Relaxed point defects in Na4TaBi3O12 (R-3)

Each is one defect in a periodic cell, named by the atoms that it adds and removes. Nearby atoms may have rearranged, and its site needn't be the most stable one. Unless it was free, the lattice is the bulk crystal's, which may come from another functional.

Ta in place of one O atom (Bi12Na16O47Ta5, charge +3), loosely relaxed in r2SCAN:
80
Lattice="-5.5384 -9.5929 0 -11.0769 0 0 0 -6.3952 -10.5268" pbc="T T T"
Na -13.805 -14.526 -10.232
Na -8.417 -14.339 -10.167
Na -11.129 -9.668 -10.066
Na -5.631 -9.582 -10.069
O -1.217 -7.725 -9.333
O -6.335 -14.339 -9.224
O -3.457 -9.696 -9.22
O -9.563 -6.606 -9.174
O -11.752 -14.312 -9.076
O -12.04 -11.595 -9.054
O -6.522 -11.51 -9.141
O -3.789 -6.685 -9.117
O -14.982 -12.884 -9.048
O -9.544 -12.693 -9.035
O -9.134 -9.572 -9.035
O -6.898 -7.884 -8.984
Ta -11.237 -6.351 -8.534
Bi -13.856 -11.359 -8.092
Bi -8.362 -11.233 -8.114
Bi -5.654 -6.481 -8.072
Bi -2.852 -8.16 -7.902
Bi -5.606 -12.825 -7.779
Ta -11.112 -12.887 -7.7
Bi -8.461 -8.057 -7.451
O -12.205 -7.206 -6.921
O -7.368 -12.691 -6.766
O -13.178 -9.783 -6.803
O -4.55 -7.848 -6.763
O -5.04 -4.872 -6.769
O -12.78 -12.59 -6.724
O -9.991 -11.658 -6.679
O -4.408 -11.518 -6.693
O -7.596 -9.881 -6.696
O -10.824 -5.201 -6.738
O -7.121 -6.582 -6.591
Na -11.078 -9.821 -5.775
Na -5.526 -9.694 -5.683
Na -8.248 -4.805 -5.708
Na -3.402 -4.087 -5.692
Ta -12.054 -6.131 -5.268
O -2.764 -6.081 -5.055
Na -5.496 -6.404 -4.964
Na -13.769 -11.216 -4.895
Na -8.188 -11.138 -4.842
O -11.685 -7.622 -4.225
O -9.367 -9.406 -3.904
O -6.32 -8.311 -3.854
O -8.92 -6.258 -3.851
O -11.56 -11.175 -3.831
O -15.122 -9.666 -3.83
O -11.98 -4.684 -3.821
O -6.449 -4.514 -3.798
O -9.094 -3.419 -3.836
O -6.25 -11.112 -3.737
O -3.684 -3.407 -3.647
Bi -13.929 -7.99 -3.124
Bi -8.125 -7.981 -2.905
Ta -5.489 -3.174 -2.82
Bi -10.887 -3.077 -2.813
Na -10.878 -6.35 -2.593
Bi -10.883 -9.647 -2.462
Bi -8.157 -4.773 -2.472
Ta -5.415 -9.59 -2.431
Bi -2.675 -4.597 -2.238
O -12.769 -9.251 -1.788
O -7.19 -9.317 -1.568
O -13.026 -6.37 -1.59
O -4.398 -8.25 -1.531
O -9.876 -8.07 -1.538
O -7.497 -6.475 -1.491
O -10.035 -4.55 -1.496
O -4.585 -4.497 -1.468
O -7.016 -3.313 -1.504
O -1.467 -3.222 -1.406
O -4.821 -1.756 -1.447
O -10.335 -1.557 -1.443
Na -2.722 -1.481 -0.553
Na -5.463 -6.441 -0.458
Na -8.326 -1.68 -0.307
Na -11.091 -6.431 -0.159

Ta in place of one O atom (Bi12Na16O47Ta5, charge +5), loosely relaxed in r2SCAN:
80
Lattice="-5.5384 -9.5929 0 -11.0769 0 0 0 -6.3952 -10.5268" pbc="T T T"
Na -13.858 -14.404 -10.153
Na -8.336 -14.305 -10.09
Na -5.604 -9.571 -10.089
Na -11.148 -9.501 -10.092
O -6.551 -11.463 -9.098
O -3.438 -9.469 -9.082
O -6.69 -7.74 -9.127
O -6.177 -14.356 -9.011
O -11.755 -14.166 -8.973
O -14.952 -12.673 -9.023
O -9.534 -12.633 -8.958
O -9.088 -9.46 -9.047
O -12.188 -7.681 -8.958
O -9.417 -6.64 -9.044
O -3.683 -6.546 -8.986
O -11.982 -11.436 -8.938
Ta -11.078 -6.345 -8.206
Bi -8.354 -11.194 -8.054
Bi -5.569 -6.313 -8.054
Bi -13.827 -11.168 -8.033
Bi -5.547 -12.733 -7.701
Bi -8.304 -7.979 -7.743
Bi -2.819 -7.983 -7.675
Ta -11.098 -12.762 -7.555
O -7.336 -12.538 -6.676
O -4.391 -11.354 -6.657
O -7.715 -9.669 -6.677
O -7.266 -6.51 -6.719
O -12.764 -12.425 -6.649
O -9.956 -11.514 -6.636
O -13.162 -9.614 -6.643
O -4.586 -7.634 -6.617
O -10.164 -7.51 -6.627
O -1.478 -6.544 -6.564
O -10.513 -4.988 -6.631
O -5.02 -4.782 -6.631
Na -10.995 -9.667 -5.86
Na -2.895 -4.706 -5.794
Na -8.269 -4.642 -5.833
Na -5.615 -9.635 -5.682
Ta -11.078 -6.392 -5.144
Na -8.381 -11.317 -4.866
Na -13.847 -11.169 -4.853
Na -5.787 -6.409 -4.936
O -11.748 -7.871 -4.165
O -9.378 -6.366 -4.009
O -11.951 -5.01 -4.022
O -11.644 -11.308 -3.924
O -15.25 -9.623 -3.864
O -9.442 -9.534 -3.947
O -6.699 -4.612 -3.854
O -9.292 -3.443 -3.931
O -6.403 -11.117 -3.802
O -6.478 -8.333 -3.849
O -3.869 -3.881 -3.719
Bi -14.075 -7.981 -3.168
Bi -8.302 -8.094 -2.924
Ta -5.641 -3.288 -2.895
Bi -11.121 -3.168 -2.947
Bi -11.039 -9.733 -2.593
Bi -8.385 -4.751 -2.552
Ta -5.534 -9.633 -2.423
Na -11.184 -6.502 -2.37
Bi -2.952 -4.699 -2.019
O -12.933 -9.296 -1.918
O -9.998 -8.214 -1.57
O -7.743 -6.484 -1.64
O -10.249 -4.595 -1.576
O -7.19 -3.331 -1.605
O -4.898 -1.857 -1.598
O -7.271 -9.323 -1.537
O -4.486 -8.3 -1.543
O -13.208 -6.451 -1.46
O -1.656 -3.253 -1.483
O -10.488 -1.661 -1.541
O -4.859 -4.522 -1.359
Na -8.339 -1.566 -0.536
Na -5.656 -6.514 -0.418
Na -2.844 -1.448 -0.411
Na -11.088 -6.295 -0.019

Ta in place of one O atom (Bi12Na16O47Ta5, charge +7), loosely relaxed in r2SCAN:
80
Lattice="-5.5384 -9.5929 0 -11.0769 0 0 0 -6.3952 -10.5268" pbc="T T T"
Na -13.932 -14.473 -10.157
Na -8.161 -14.359 -10.099
Na -11.166 -9.529 -10.133
Na -5.278 -9.683 -9.883
O -6.266 -11.483 -9.156
O -11.667 -14.472 -9.106
O -6.03 -14.339 -9.091
O -9.092 -9.579 -9.058
O -6.729 -8.122 -9.103
O -12.121 -7.673 -9.078
O -9.345 -6.697 -9.077
O -9.39 -12.569 -8.964
O -11.959 -11.556 -9.043
O -3.27 -9.458 -9.047
O -3.674 -6.6 -9.043
O -14.73 -12.693 -8.942
Ta -11.043 -12.995 -8.188
Bi -8.034 -11.128 -8.223
Bi -5.527 -6.748 -8.202
Ta -11.041 -6.357 -8.184
Bi -13.758 -11.141 -7.986
Bi -5.397 -12.833 -7.684
Bi -8.399 -8.007 -7.704
Bi -2.625 -7.976 -7.662
O -7.321 -12.469 -6.79
O -7.076 -6.545 -6.815
O -4.499 -7.774 -6.682
O -10.118 -7.552 -6.707
O -1.475 -6.563 -6.745
O -10.497 -4.978 -6.71
O -12.347 -12.467 -6.645
O -4.294 -11.38 -6.623
O -13 -9.713 -6.648
O -7.81 -9.734 -6.632
O -4.685 -4.188 -6.556
Na -2.567 -4.838 -5.844
Na -8.533 -5.115 -5.73
Na -5.562 -9.668 -5.648
Na -11.061 -9.241 -5.573
Ta -5.75 -3.46 -5.084
Na -11.16 -6.316 -4.855
Na -5.574 -6.771 -4.829
Na -8.14 -11.101 -4.687
Na -14.011 -11.018 -4.694
O -6.649 -4.721 -4.149
O -11.733 -11.542 -3.934
O -9.056 -6.353 -3.853
O -3.572 -6.216 -3.884
O -1.224 -4.504 -3.949
O -9.253 -3.453 -3.882
O -6.115 -10.996 -3.803
O -4.088 -9.334 -3.802
O -6.576 -8.453 -3.817
O -12.13 -8.209 -3.824
O -4.177 -3.386 -3.845
O -9.547 -9.492 -3.674
Bi -11.116 -3.133 -2.85
Bi -13.992 -7.959 -2.845
Bi -8.277 -7.986 -2.787
Bi -2.801 -4.78 -2.562
Bi -8.42 -4.811 -2.533
Ta -5.585 -9.588 -2.355
Bi -11.115 -9.274 -2.314
Ta -5.522 -2.941 -2.273
O -7.204 -3.347 -1.571
O -1.773 -3.3 -1.551
O -12.969 -9.376 -1.47
O -4.503 -8.259 -1.454
O -13.285 -6.475 -1.493
O -7.519 -6.374 -1.545
O -10.161 -4.448 -1.468
O -7.257 -9.261 -1.417
O -4.579 -4.365 -1.448
O -10.549 -1.589 -1.448
O -9.908 -7.943 -1.35
O -4.949 -1.489 -1.285
Na -11.223 -6.204 -0.68
Na -5.461 -6.415 -0.471
Na -8.457 -1.64 -0.439
Na -2.645 -1.497 -0.381

Ta in place of one O atom (Bi12Na16O47Ta5, charge +4, atomic moments summing to 0.8 μB), loosely relaxed in r2SCAN:
80
Lattice="-5.5384 -9.5929 0 -11.0769 0 0 0 -6.3952 -10.5268" pbc="T T T"
Na -13.837 -14.516 -10.243
Na -8.402 -14.321 -10.175
Na -11.156 -9.672 -10.08
Na -5.609 -9.648 -10.102
O -6.248 -14.331 -9.33
O -3.494 -9.697 -9.224
O -12.281 -7.791 -9.175
O -3.868 -6.711 -9.235
O -11.812 -14.279 -9.111
O -6.571 -11.504 -9.096
O -6.86 -7.906 -9.089
O -14.971 -12.844 -9.024
O -9.582 -12.718 -9.028
O -12.055 -11.577 -9.04
O -9.161 -9.612 -9.01
O -9.587 -6.69 -8.945
Ta -11.329 -6.291 -8.472
Bi -5.677 -6.45 -8.164
Bi -13.856 -11.294 -8.062
Bi -8.401 -11.316 -8.06
Bi -2.966 -8.119 -7.93
Bi -5.586 -12.798 -7.779
Ta -11.179 -12.886 -7.72
Bi -8.382 -8.11 -7.624
O -1.798 -6.549 -7.053
O -7.363 -12.819 -6.754
O -13.169 -9.659 -6.802
O -4.682 -7.82 -6.813
O -5.142 -4.908 -6.789
O -12.807 -12.546 -6.7
O -10.023 -11.702 -6.663
O -4.418 -11.48 -6.677
O -7.643 -9.919 -6.668
O -7.255 -6.543 -6.709
O -10.805 -5.225 -6.747
Na -8.346 -4.792 -5.691
Na -3.557 -4.072 -5.672
Na -11.042 -9.849 -5.622
Na -5.526 -9.704 -5.644
Ta -12.193 -5.916 -5.321
Na -5.569 -6.431 -4.956
Na -13.728 -11.233 -4.861
Na -8.16 -11.105 -4.733
O -11.579 -7.458 -4.644
O -2.874 -5.902 -4.486
O -11.788 -4.602 -3.951
O -8.805 -6.277 -3.851
O -15.107 -9.709 -3.846
O -9.379 -9.417 -3.786
O -6.32 -8.341 -3.846
O -6.425 -4.498 -3.833
O -9.038 -3.39 -3.772
O -11.544 -11.15 -3.7
O -6.212 -11.112 -3.69
O -3.656 -3.274 -3.661
Bi -13.751 -8.154 -3.105
Bi -8.097 -7.992 -2.853
Na -10.814 -6.401 -2.768
Ta -5.449 -3.22 -2.816
Bi -10.842 -3.077 -2.759
Ta -5.378 -9.585 -2.451
Bi -8.114 -4.792 -2.457
Bi -2.675 -4.734 -2.494
Bi -10.779 -9.756 -2.231
O -12.936 -6.433 -1.735
O -12.68 -9.353 -1.601
O -4.278 -8.245 -1.602
O -4.528 -4.617 -1.602
O -7.14 -9.318 -1.523
O -9.865 -8.033 -1.49
O -7.459 -6.486 -1.455
O -10 -4.597 -1.494
O -6.962 -3.367 -1.47
O -1.468 -3.397 -1.5
O -10.348 -1.536 -1.38
O -4.721 -1.893 -1.327
Na -2.57 -1.615 -0.589
Na -5.386 -6.462 -0.526
Na -8.238 -1.676 -0.464
Na -11.126 -6.371 -0.227

Ta in place of one O atom (Bi12Na16O47Ta5, charge +6, atomic moments summing to 0.8 μB), loosely relaxed in r2SCAN:
80
Lattice="-5.5384 -9.5929 0 -11.0769 0 0 0 -6.3952 -10.5268" pbc="T T T"
Na -13.94 -14.471 -10.146
Na -8.156 -14.377 -10.099
Na -11.158 -9.521 -10.125
Na -5.303 -9.675 -9.871
O -11.702 -14.414 -9.143
O -6.039 -14.348 -9.089
O -6.287 -11.482 -9.143
O -3.276 -9.462 -9.059
O -6.743 -8.124 -9.092
O -12.106 -7.684 -9.073
O -9.35 -6.686 -9.066
O -9.412 -12.601 -9.029
O -11.952 -11.517 -9.031
O -9.118 -9.556 -9.044
O -3.635 -6.609 -9.048
O -14.744 -12.686 -8.948
Ta -11.052 -12.983 -8.205
Bi -8.071 -11.139 -8.214
Bi -5.53 -6.727 -8.203
Ta -11.04 -6.362 -8.172
Bi -13.769 -11.134 -7.99
Bi -5.414 -12.832 -7.683
Bi -8.401 -8.01 -7.681
Bi -2.629 -7.973 -7.665
O -7.324 -12.487 -6.772
O -7.097 -6.551 -6.785
O -4.491 -7.794 -6.68
O -10.136 -7.55 -6.696
O -1.476 -6.563 -6.738
O -10.494 -4.974 -6.707
O -12.361 -12.48 -6.633
O -4.295 -11.384 -6.617
O -13.001 -9.715 -6.647
O -7.833 -9.745 -6.608
O -4.67 -4.164 -6.566
Na -2.569 -4.846 -5.852
Na -5.571 -9.671 -5.663
Na -8.532 -5.09 -5.744
Na -11.056 -9.247 -5.578
Ta -5.746 -3.464 -5.097
Na -5.57 -6.779 -4.857
Na -11.158 -6.319 -4.868
Na -8.141 -11.11 -4.697
Na -13.998 -11.017 -4.71
O -6.634 -4.727 -4.147
O -11.727 -11.548 -3.938
O -9.053 -6.345 -3.857
O -3.574 -6.218 -3.889
O -12.293 -4.512 -3.944
O -9.241 -3.446 -3.878
O -6.12 -10.998 -3.8
O -4.083 -9.346 -3.799
O -6.558 -8.453 -3.819
O -12.127 -8.208 -3.824
O -4.165 -3.385 -3.848
O -9.538 -9.49 -3.681
Bi -11.108 -3.133 -2.851
Bi -13.991 -7.96 -2.848
Bi -8.267 -7.983 -2.803
Bi -2.801 -4.783 -2.563
Bi -8.408 -4.814 -2.533
Ta -5.58 -9.59 -2.353
Bi -11.109 -9.277 -2.309
Ta -5.514 -2.943 -2.278
O -7.5 -6.379 -1.554
O -7.198 -3.342 -1.568
O -1.766 -3.302 -1.554
O -12.977 -9.374 -1.472
O -4.509 -8.249 -1.458
O -13.278 -6.475 -1.496
O -10.153 -4.449 -1.471
O -4.582 -4.373 -1.452
O -10.535 -1.588 -1.45
O -7.255 -9.267 -1.426
O -9.896 -7.936 -1.359
O -4.933 -1.502 -1.284
Na -11.212 -6.206 -0.67
Na -5.459 -6.411 -0.442
Na -8.449 -1.637 -0.404
Na -2.637 -1.503 -0.367

Ta in place of one Na atom (Bi12Na15O48Ta5, charge +4), loosely relaxed in r2SCAN:
80
Lattice="-5.5384 -9.5929 0 -11.0769 0 0 0 -6.3952 -10.5268" pbc="T T T"
Na -13.822 -14.424 -10.053
Na -8.312 -14.338 -10.059
Na -11.148 -9.61 -10.052
Na -5.56 -9.596 -10.123
O -11.699 -14.248 -9.082
O -9.536 -12.592 -9.084
O -12.058 -11.546 -9.083
O -6.531 -11.487 -9.057
O -3.436 -9.49 -9.057
O -6.707 -7.812 -9.055
O -15.009 -12.746 -8.976
O -9.101 -9.434 -8.97
O -3.646 -6.604 -8.97
O -6.207 -14.418 -8.867
O -12.138 -7.748 -8.866
O -9.408 -6.624 -8.87
Bi -13.848 -11.221 -8.067
Bi -8.364 -11.21 -8.067
Bi -5.55 -6.365 -8.063
Ta -11.095 -6.4 -8.044
Ta -11.096 -12.793 -7.718
Bi -5.577 -12.773 -7.621
Bi -8.299 -7.988 -7.62
Bi -2.802 -8.02 -7.62
O -7.395 -12.571 -6.655
O -12.751 -12.492 -6.743
O -10.012 -11.513 -6.74
O -13.145 -9.699 -6.657
O -7.216 -6.515 -6.656
O -4.997 -4.78 -6.736
O -4.391 -11.379 -6.631
O -7.695 -9.721 -6.632
O -4.6 -7.688 -6.628
O -10.173 -7.541 -6.459
O -12.548 -6.628 -6.453
O -10.57 -5.026 -6.455
Na -11.021 -9.741 -5.774
Na -2.956 -4.799 -5.778
Na -8.242 -4.657 -5.768
Na -5.56 -9.595 -5.662
Ta -11.094 -6.397 -4.933
Na -8.305 -11.253 -4.845
Na -13.826 -11.146 -4.846
Na -5.619 -6.384 -4.839
O -11.919 -7.89 -3.962
O -9.392 -6.368 -3.966
O -11.97 -4.941 -3.961
O -9.443 -9.471 -3.899
O -3.501 -6.293 -3.9
O -9.26 -3.429 -3.893
O -11.684 -11.171 -3.835
O -6.185 -11.034 -3.817
O -15.077 -9.421 -3.819
O -6.488 -8.329 -3.816
O -6.67 -4.515 -3.829
O -3.859 -3.504 -3.832
Bi -13.919 -7.996 -2.875
Bi -8.304 -8.038 -2.88
Bi -11.067 -3.155 -2.871
Ta -5.556 -3.197 -2.888
Bi -11.008 -9.661 -2.483
Bi -2.891 -4.843 -2.476
Bi -8.309 -4.681 -2.47
Ta -5.56 -9.594 -2.393
O -12.873 -9.359 -1.642
O -7.645 -6.455 -1.641
O -1.694 -3.379 -1.639
O -7.244 -9.314 -1.493
O -4.475 -8.277 -1.49
O -9.924 -8.178 -1.489
O -13.229 -6.525 -1.483
O -10.138 -4.488 -1.48
O -4.684 -4.487 -1.522
O -7.107 -3.306 -1.516
O -4.876 -1.797 -1.525
O -10.5 -1.597 -1.485
Na -11.089 -6.399 -0.417
Na -5.52 -6.395 -0.416
Na -8.34 -1.625 -0.41
Na -2.81 -1.572 -0.42

Ta in place of one Na atom (Bi12Na15O48Ta5, charge +3, atomic moments summing to 0.8 μB), loosely relaxed in r2SCAN:
80
Lattice="-5.5384 -9.5929 0 -11.0769 0 0 0 -6.3952 -10.5268" pbc="T T T"
Na -13.824 -14.423 -10.081
Na -8.318 -14.34 -10.083
Na -11.147 -9.613 -10.08
Na -5.558 -9.596 -10.13
O -11.704 -14.248 -9.075
O -9.536 -12.598 -9.075
O -12.05 -11.543 -9.077
O -6.529 -11.486 -9.057
O -3.434 -9.488 -9.055
O -6.707 -7.814 -9.052
O -15.003 -12.742 -8.98
O -9.102 -9.439 -8.98
O -3.65 -6.604 -8.973
O -6.207 -14.414 -8.895
O -12.139 -7.748 -8.892
O -9.405 -6.625 -8.893
Bi -13.841 -11.219 -8.065
Bi -8.361 -11.205 -8.066
Ta -11.096 -6.397 -8.069
Bi -5.55 -6.366 -8.06
Ta -11.098 -12.795 -7.71
Bi -5.577 -12.78 -7.626
Bi -8.309 -7.991 -7.623
Bi -2.789 -8.016 -7.62
O -7.397 -12.572 -6.658
O -12.755 -12.502 -6.74
O -10.016 -11.508 -6.739
O -13.137 -9.701 -6.658
O -7.217 -6.516 -6.658
O -4.988 -4.78 -6.734
O -4.392 -11.377 -6.639
O -7.693 -9.72 -6.634
O -4.597 -7.69 -6.633
O -10.178 -7.547 -6.494
O -12.552 -6.613 -6.492
O -10.559 -5.028 -6.495
Na -11.017 -9.74 -5.74
Na -5.561 -9.594 -5.654
Na -2.953 -4.791 -5.739
Na -8.239 -4.664 -5.737
Ta -11.098 -6.397 -4.924
Na -8.307 -11.251 -4.832
Na -13.827 -11.147 -4.833
Na -5.619 -6.381 -4.829
O -11.908 -7.89 -3.999
O -9.402 -6.354 -3.997
O -11.979 -4.947 -3.999
O -9.443 -9.481 -3.885
O -3.511 -6.285 -3.886
O -9.254 -3.425 -3.884
O -11.686 -11.18 -3.829
O -6.192 -11.015 -3.821
O -15.089 -9.433 -3.824
O -6.468 -8.329 -3.819
O -6.664 -4.512 -3.828
O -3.869 -3.498 -3.826
Bi -13.919 -8.003 -2.878
Bi -8.297 -8.037 -2.878
Ta -5.559 -3.199 -2.879
Bi -11.074 -3.149 -2.874
Bi -11.001 -9.674 -2.452
Ta -5.557 -9.594 -2.396
Bi -2.908 -4.842 -2.443
Bi -8.306 -4.672 -2.445
O -12.878 -9.366 -1.625
O -7.639 -6.455 -1.62
O -1.698 -3.371 -1.618
O -7.236 -9.317 -1.484
O -4.479 -8.279 -1.481
O -9.918 -8.168 -1.477
O -13.22 -6.538 -1.474
O -10.151 -4.49 -1.473
O -4.715 -4.5 -1.505
O -7.106 -3.282 -1.503
O -4.857 -1.816 -1.507
O -10.495 -1.59 -1.48
Na -11.092 -6.4 -0.421
Na -5.533 -6.409 -0.425
Na -8.349 -1.618 -0.424
Na -2.793 -1.571 -0.426

Bi in place of one O atom (Bi13Na16O47Ta4, charge +1), loosely relaxed in r2SCAN:
80
Lattice="-5.5384 -9.5929 0 -11.0769 0 0 0 -6.3952 -10.5268" pbc="T T T"
Na -5.495 -9.685 -10.21
Na -11.047 -9.533 -10.231
Na -13.752 -14.556 -10.128
Na -8.152 -14.414 -9.887
O -8.892 -9.733 -9.287
O -6.592 -7.814 -9.314
O -14.815 -12.734 -9.208
O -3.36 -9.55 -9.214
O -9.445 -6.779 -9.181
O -11.66 -14.283 -9.058
O -11.745 -11.485 -9.116
O -9.431 -12.77 -8.998
O -6.38 -11.572 -9.02
O -3.661 -6.681 -9.007
O -12.127 -7.916 -8.932
O -6.078 -14.518 -8.849
Bi -13.636 -11.313 -8.416
Bi -8.191 -11.347 -8.077
Bi -8.271 -8.142 -8.073
Bi -5.53 -6.437 -8.1
Ta -11.014 -6.548 -7.974
Ta -10.959 -12.881 -7.68
Bi -2.77 -8.115 -7.702
Bi -5.391 -12.968 -7.499
O -12.763 -12.63 -6.938
O -9.964 -7.976 -6.858
O -7.233 -6.696 -6.854
O -9.982 -11.501 -6.758
O -7.53 -9.71 -6.81
O -4.623 -7.874 -6.712
O -4.898 -4.882 -6.716
O -7.37 -12.613 -6.608
O -13.699 -10.046 -6.647
O -12.594 -6.848 -6.621
O -10.379 -5.348 -6.589
Na -8.238 -4.929 -5.81
Na -11.033 -9.656 -5.714
Na -2.736 -4.93 -5.711
Bi -5.082 -10.217 -5.43
Na -8.159 -8.119 -5.288
Na -13.256 -11.697 -4.936
Na -8.477 -11.334 -4.804
Na -5.491 -6.267 -4.76
Na -11.055 -6.427 -4.717
O -15.433 -12.228 -4.64
O -6.57 -4.242 -4.067
O -11.454 -11.154 -3.865
O -11.961 -8.338 -3.856
O -8.875 -6.455 -3.88
O -3.394 -6.37 -3.858
O -12.21 -4.588 -3.921
O -3.803 -3.585 -3.858
O -15.094 -9.384 -3.772
O -6.399 -10.758 -3.728
O -9.251 -9.376 -3.711
O -6.452 -8.181 -3.595
Bi -11.168 -3.051 -2.954
Ta -5.484 -3.229 -2.874
Bi -13.738 -7.986 -2.811
Bi -8.291 -7.907 -2.519
Bi -2.732 -4.782 -2.491
Bi -8.307 -4.693 -2.508
Bi -10.971 -9.654 -2.447
Ta -5.558 -9.424 -2.235
O -4.573 -4.555 -1.552
O -10.302 -4.356 -1.594
O -1.733 -3.161 -1.596
O -10.426 -1.505 -1.596
O -12.875 -9.418 -1.513
O -13.045 -6.474 -1.475
O -6.889 -3.315 -1.52
O -4.715 -1.752 -1.544
O -4.35 -8.191 -1.444
O -9.968 -8.208 -1.276
O -7.663 -6.345 -1.295
O -7.146 -9.215 -1.203
Na -8.28 -1.709 -0.662
Na -10.962 -6.333 -0.405
Na -2.764 -1.524 -0.405
Na -5.477 -6.347 -0.347

Bi in place of one O atom (Bi13Na16O47Ta4, charge +3), loosely relaxed in r2SCAN:
80
Lattice="-5.5384 -9.5929 0 -11.0769 0 0 0 -6.3952 -10.5268" pbc="T T T"
Na -5.519 -9.685 -10.167
Na -11.007 -9.532 -10.242
Na -13.747 -14.599 -10.097
Na -8.113 -14.461 -9.781
O -8.853 -9.747 -9.27
O -6.592 -7.799 -9.297
O -14.784 -12.777 -9.164
O -3.349 -9.562 -9.227
O -9.443 -6.816 -9.18
O -11.729 -11.481 -9.124
O -11.661 -14.267 -9.048
O -9.408 -12.772 -9.009
O -6.332 -11.57 -8.993
O -3.685 -6.702 -9.005
O -12.114 -7.926 -8.938
O -6.041 -14.527 -8.839
Bi -13.624 -11.322 -8.415
Bi -8.158 -11.365 -8.073
Bi -5.541 -6.42 -8.086
Bi -8.258 -8.147 -8.046
Ta -11.007 -6.562 -7.974
Ta -10.931 -12.862 -7.686
Bi -2.764 -8.114 -7.72
Bi -5.357 -12.99 -7.46
O -12.716 -12.575 -6.903
O -9.944 -11.49 -6.761
O -7.484 -9.706 -6.774
O -9.943 -7.97 -6.828
O -7.227 -6.696 -6.823
O -4.626 -7.887 -6.693
O -4.912 -4.871 -6.698
O -7.347 -12.625 -6.6
O -13.79 -10.042 -6.648
O -12.592 -6.864 -6.623
O -10.368 -5.362 -6.571
Na -8.231 -4.865 -5.89
Na -11.072 -9.654 -5.788
Na -2.73 -4.951 -5.762
Bi -5.103 -10.094 -5.586
Na -8.198 -8.06 -5.247
Na -13.306 -11.601 -4.944
Na -8.466 -11.292 -4.874
Na -5.5 -6.321 -4.805
O -15.419 -12.252 -4.74
Na -11.066 -6.42 -4.715
O -11.462 -11.176 -3.884
O -12.012 -8.334 -3.874
O -12.218 -4.586 -3.95
O -6.734 -4.338 -3.907
O -3.843 -3.544 -3.883
O -6.406 -10.71 -3.797
O -4.093 -9.301 -3.838
O -3.427 -6.315 -3.85
O -9.309 -9.333 -3.696
O -8.874 -6.316 -3.683
O -6.537 -8.126 -3.559
Bi -11.143 -2.995 -3.115
Ta -5.431 -3.181 -2.888
Bi -13.8 -7.979 -2.834
Bi -11.046 -9.629 -2.465
Bi -2.713 -4.78 -2.507
Bi -8.302 -7.979 -2.431
Bi -8.123 -4.825 -2.374
Ta -5.563 -9.454 -2.288
O -10.02 -4.293 -1.824
O -10.432 -1.534 -1.667
O -4.572 -4.494 -1.565
O -1.604 -3.232 -1.615
O -12.917 -9.424 -1.537
O -4.371 -8.219 -1.462
O -13.062 -6.476 -1.495
O -7.027 -3.308 -1.526
O -4.835 -1.785 -1.541
O -7.15 -9.282 -1.204
O -9.998 -8.242 -1.243
O -7.597 -6.415 -1.175
Na -8.358 -1.667 -0.621
Na -11.005 -6.398 -0.359
Na -2.768 -1.597 -0.42
Na -5.379 -6.397 -0.267

Bi in place of one O atom (Bi13Na16O47Ta4, charge +5), loosely relaxed in r2SCAN:
80
Lattice="-5.5384 -9.5929 0 -11.0769 0 0 0 -6.3952 -10.5268" pbc="T T T"
Na -13.964 -14.481 -10.217
Na -8.222 -14.425 -10.16
Na -11.163 -9.58 -10.165
Na -5.381 -9.622 -9.849
O -11.736 -14.561 -9.383
O -12.066 -11.609 -9.207
O -6.148 -14.393 -9.075
O -6.382 -11.485 -9.144
O -9.103 -9.539 -9.068
O -3.324 -9.515 -9.062
O -12.124 -7.734 -9.087
O -9.362 -6.691 -9.081
O -14.908 -12.713 -9.034
O -9.497 -12.584 -8.977
O -6.674 -8.01 -8.997
O -3.681 -6.654 -9.01
Ta -11.225 -13.119 -8.376
Bi -8.158 -11.147 -8.218
Ta -11.061 -6.399 -8.194
Bi -13.823 -11.244 -8.047
Bi -5.486 -6.598 -8.018
Bi -5.51 -12.856 -7.704
Bi -2.646 -8.053 -7.68
Bi -8.358 -7.985 -7.694
O -12.613 -12.704 -6.93
O -4.966 -4.672 -6.881
O -7.461 -12.539 -6.802
O -4.377 -11.406 -6.668
O -13.002 -9.821 -6.702
O -10.107 -7.559 -6.735
O -12.536 -6.671 -6.729
O -7.131 -6.54 -6.713
O -10.506 -4.984 -6.741
O -7.833 -9.762 -6.643
O -4.456 -7.778 -6.606
Na -2.633 -4.985 -5.839
Na -8.441 -4.823 -5.848
Na -5.54 -9.603 -5.653
Na -11.129 -9.128 -5.616
Bi -10.967 -12.57 -5.265
Na -11.045 -6.273 -4.861
Na -8.053 -11.082 -4.659
Na -14.003 -10.991 -4.704
Na -5.628 -6.52 -4.729
O -8.861 -6.286 -3.982
O -3.532 -6.159 -3.865
O -12.229 -4.504 -3.927
O -6.389 -4.273 -3.869
O -9.195 -3.408 -3.909
O -6.03 -10.985 -3.831
O -9.492 -9.458 -3.832
O -4.027 -9.287 -3.82
O -6.507 -8.401 -3.841
O -12.059 -8.129 -3.823
O -11.737 -11.224 -3.652
O -3.92 -3.234 -3.635
Bi -8.271 -7.999 -2.866
Bi -13.92 -7.913 -2.856
Bi -11.04 -3.12 -2.854
Bi -8.3 -4.779 -2.596
Bi -11.111 -9.475 -2.453
Bi -2.75 -4.719 -2.524
Ta -5.531 -9.559 -2.385
Ta -5.53 -3.096 -2.269
O -7.515 -6.414 -1.589
O -12.949 -9.335 -1.519
O -7.231 -9.297 -1.49
O -4.485 -8.214 -1.482
O -9.895 -8.08 -1.47
O -13.255 -6.437 -1.475
O -10.074 -4.485 -1.536
O -1.646 -3.287 -1.504
O -10.451 -1.559 -1.483
O -7.183 -3.435 -1.396
O -4.52 -4.417 -1.342
O -4.963 -1.581 -1.282
Na -11.129 -6.304 -0.864
Na -5.465 -6.404 -0.453
Na -8.374 -1.602 -0.439
Na -2.703 -1.516 -0.424
